Relaxed surfaces of BeCd2ZnAs8 (P-1)

Miller indices refer to the conventional cell with roughly a = 9.4 Å, b = 7.8 Å, c = 8.1 Å, alpha = 90.0°, beta = 102.5°, gamma = 90.0°. A slab's termination, or an adsorbate's site, needn't be the most stable one. Unless it was free, the lattice is the bulk crystal's, which may come from another functional.

A (100) slab (32 As, 4 Be, 8 Cd and 4 Zn atoms), relaxed in r2SCAN+rVV10:
48
Lattice="7.6993 0 0 -0.1466 8.0974 0 0 0 30.6977" pbc="T T F"
As 7.039 1.191 7.122
As 3.824 4.898 7.154
Zn 4.635 1.046 7.629
Cd 6.403 4.986 7.558
As 3.588 6.984 8.433
As 7.249 7.293 8.443
As 3.515 2.985 8.689
As 7.428 2.919 8.812
Be 1.685 2.966 10.129
Cd 1.565 6.954 10.053
As 5.427 7.244 10.05
As 5.427 2.863 10.24
As 1.748 1.087 11.305
Be 5.464 0.973 11.4
As 1.598 4.802 11.45
Cd 5.469 5.109 11.489
As 7.439 0.946 12.68
As 3.633 1.019 12.862
As 7.513 4.847 13.052
As 3.409 4.968 13.072
As 0.25 2.78 14.202
As 2.98 7.105 14.2
Zn 2.736 2.886 14.32
Cd 0.355 7.097 14.346
Cd 6.464 2.875 16.352
Zn 4.083 7.086 16.377
As 3.839 2.867 16.498
As 6.569 7.192 16.496
As 3.41 5.004 17.626
As 7.005 5.125 17.646
As 3.332 0.855 17.836
As 7.226 0.929 18.018
Cd 1.349 4.863 19.208
As 5.22 5.17 19.248
Be 1.501 0.902 19.297
As 5.217 0.787 19.393
As 1.392 7.109 20.458
As 1.391 2.727 20.647
Cd 5.254 3.018 20.645
Be 5.134 7.006 20.569
As 7.09 7.053 21.885
As 3.304 6.987 22.008
As 7.269 2.679 22.254
As 3.23 2.988 22.265
Zn 2.33 0.828 23.069
Cd 0.415 4.986 23.14
As 2.994 5.074 23.544
As 7.626 0.684 23.576

A (110) slab (32 As, 4 Be, 8 Cd and 4 Zn atoms), relaxed in r2SCAN+rVV10:
48
Lattice="8.0988 0 0 -1.9311 12.1229 0 0 0 24.0518" pbc="T T F"
As 4.791 1.59 7.016
As 1.115 8.579 7.379
As 4.719 8.814 7.433
Cd 6.957 5.256 7.514
As 6.882 2.697 7.615
As 2.952 2.993 7.828
Be 3.006 5.233 7.844
Zn 0.947 1.578 7.865
As 4.797 6.479 8.035
As 1.11 6.274 8.081
Cd -1.082 9.223 8.726
As 2.848 9.33 8.897
Cd 2.872 11.953 8.989
As -0.906 11.83 9.434
As 7.126 2.793 10.091
As 2.774 2.932 10.283
As 7.016 0.401 10.397
As 4.951 6.453 10.496
As 0.925 6.152 10.551
As 2.899 0.549 10.785
As -1.037 7.609 10.89
Zn 2.864 7.814 10.855
Be 0.857 3.843 10.956
Cd 5.022 3.913 11.088
Cd 6.756 0.187 12.964
Be 2.823 0.257 13.095
Zn -1.116 8.409 13.197
As 2.785 8.614 13.162
As 0.78 3.551 13.267
As 0.823 10.071 13.501
As 4.896 9.77 13.556
As 4.762 3.699 13.654
As 0.905 1.167 13.769
As 4.652 1.307 13.961
As 2.654 4.392 14.617
Cd 6.975 4.27 15.063
As 6.999 6.893 15.155
Cd 2.83 7 15.326
As 5.049 9.743 16.016
As 0.639 9.948 15.97
As 0.727 1.107 16.224
Zn 2.732 2.521 16.187
Be -1.257 10.99 16.208
As 4.896 1.403 16.437
Cd 2.89 10.967 16.538
As 5.128 7.408 16.619
As 0.633 7.644 16.673
As 6.986 2.51 17.036

A (1-10) slab (32 As, 4 Be, 8 Cd and 4 Zn atoms), relaxed in r2SCAN+rVV10:
48
Lattice="8.0988 0 0 -2.2098 11.8228 0 0 0 24.246" pbc="T T F"
As 4.64 7.977 7.173
As 0.952 0.653 7.439
As 4.989 0.67 7.416
Cd 7.062 4.238 7.529
As 6.646 6.765 7.699
Be 3.014 4.131 7.835
Cd 0.869 7.9 7.833
As 4.865 3.029 7.896
As 1.132 3.018 8.025
As 2.984 6.393 7.997
As 7.002 0.116 8.726
Zn 2.997 0.266 8.873
Zn 4.76 9.533 9.132
As 0.86 9.747 9.65
As 6.696 6.6 10.146
As 4.908 3.37 10.372
As 2.998 6.616 10.427
As 1.019 3.025 10.458
As -1.298 9.002 10.562
As 3.074 1.841 10.85
As 2.902 9.015 10.848
Cd 6.907 1.605 10.874
Cd 0.761 5.534 11.085
Be 4.869 5.605 11.074
Cd -1.179 9.048 13.161
Be 2.812 8.976 13.172
As 6.816 0.918 13.396
Cd 2.984 1.153 13.372
As 4.778 5.566 13.398
As 0.88 5.579 13.684
As 4.682 7.965 13.819
As -1.437 11.556 13.788
As 2.773 11.211 13.874
As 0.984 7.981 14.1
As 6.821 4.834 14.596
Zn 2.92 5.048 15.114
Zn 6.893 2.492 15.372
As 2.889 2.643 15.52
As 4.696 8.188 16.249
As -1.55 11.563 16.221
As 2.816 11.552 16.35
Cd 6.812 6.681 16.413
Be 4.666 10.451 16.411
As 1.035 7.816 16.547
Cd 0.619 10.343 16.716
As 0.84 2.106 16.807
As 4.901 2.088 16.83
As 3.041 6.604 17.073

A (010) slab (32 As, 4 Be, 8 Cd and 4 Zn atoms), relaxed in r2SCAN+rVV10:
48
Lattice="8.0988 0 0 -2.0705 9.1712 0 0 0 29.7005" pbc="T T F"
As 6.542 1.963 7.002
As 3.134 1.742 7.122
As 4.756 3.451 7.7
Cd 0.818 2.761 7.757
As 6.708 0.52 8.961
As 3.05 0.368 9.124
Cd -1.296 8.402 9.32
Be 2.869 8.564 9.613
Zn 4.78 3.317 10.133
As 0.913 3.18 10.463
As 6.869 2.076 10.873
As 2.74 6.781 10.985
As 2.881 1.841 11.108
As -1.228 6.506 11.059
As 4.726 5.398 11.452
Zn 0.851 5.256 11.74
Be 2.802 0.309 12.875
Cd 6.929 0.423 12.881
As -1.101 8.148 12.882
As 2.624 8.314 12.884
Cd 4.705 5.226 14.066
As 0.894 5.366 14.231
As -1.17 6.531 14.661
As 2.73 6.856 14.833
As 2.741 1.531 14.867
As 6.641 1.856 15.039
As 4.577 3.021 15.469
Cd 0.766 3.162 15.634
As 2.847 0.073 16.817
As 6.572 0.24 16.818
Cd -1.458 7.965 16.819
Be 2.669 8.079 16.826
Zn 4.62 3.132 17.96
As 0.745 2.99 18.249
As 6.699 1.882 18.641
As 2.59 6.547 18.592
As 2.731 1.607 18.716
As -1.398 6.311 18.828
As 4.558 5.208 19.237
Zn 0.691 5.071 19.568
Be 0.532 8.995 20.087
Cd 4.697 9.157 20.381
As 2.421 8.02 20.577
As -1.237 7.867 20.74
Cd 4.653 5.627 21.943
As 0.715 4.937 22
As 2.337 6.646 22.579
As -1.071 6.425 22.699
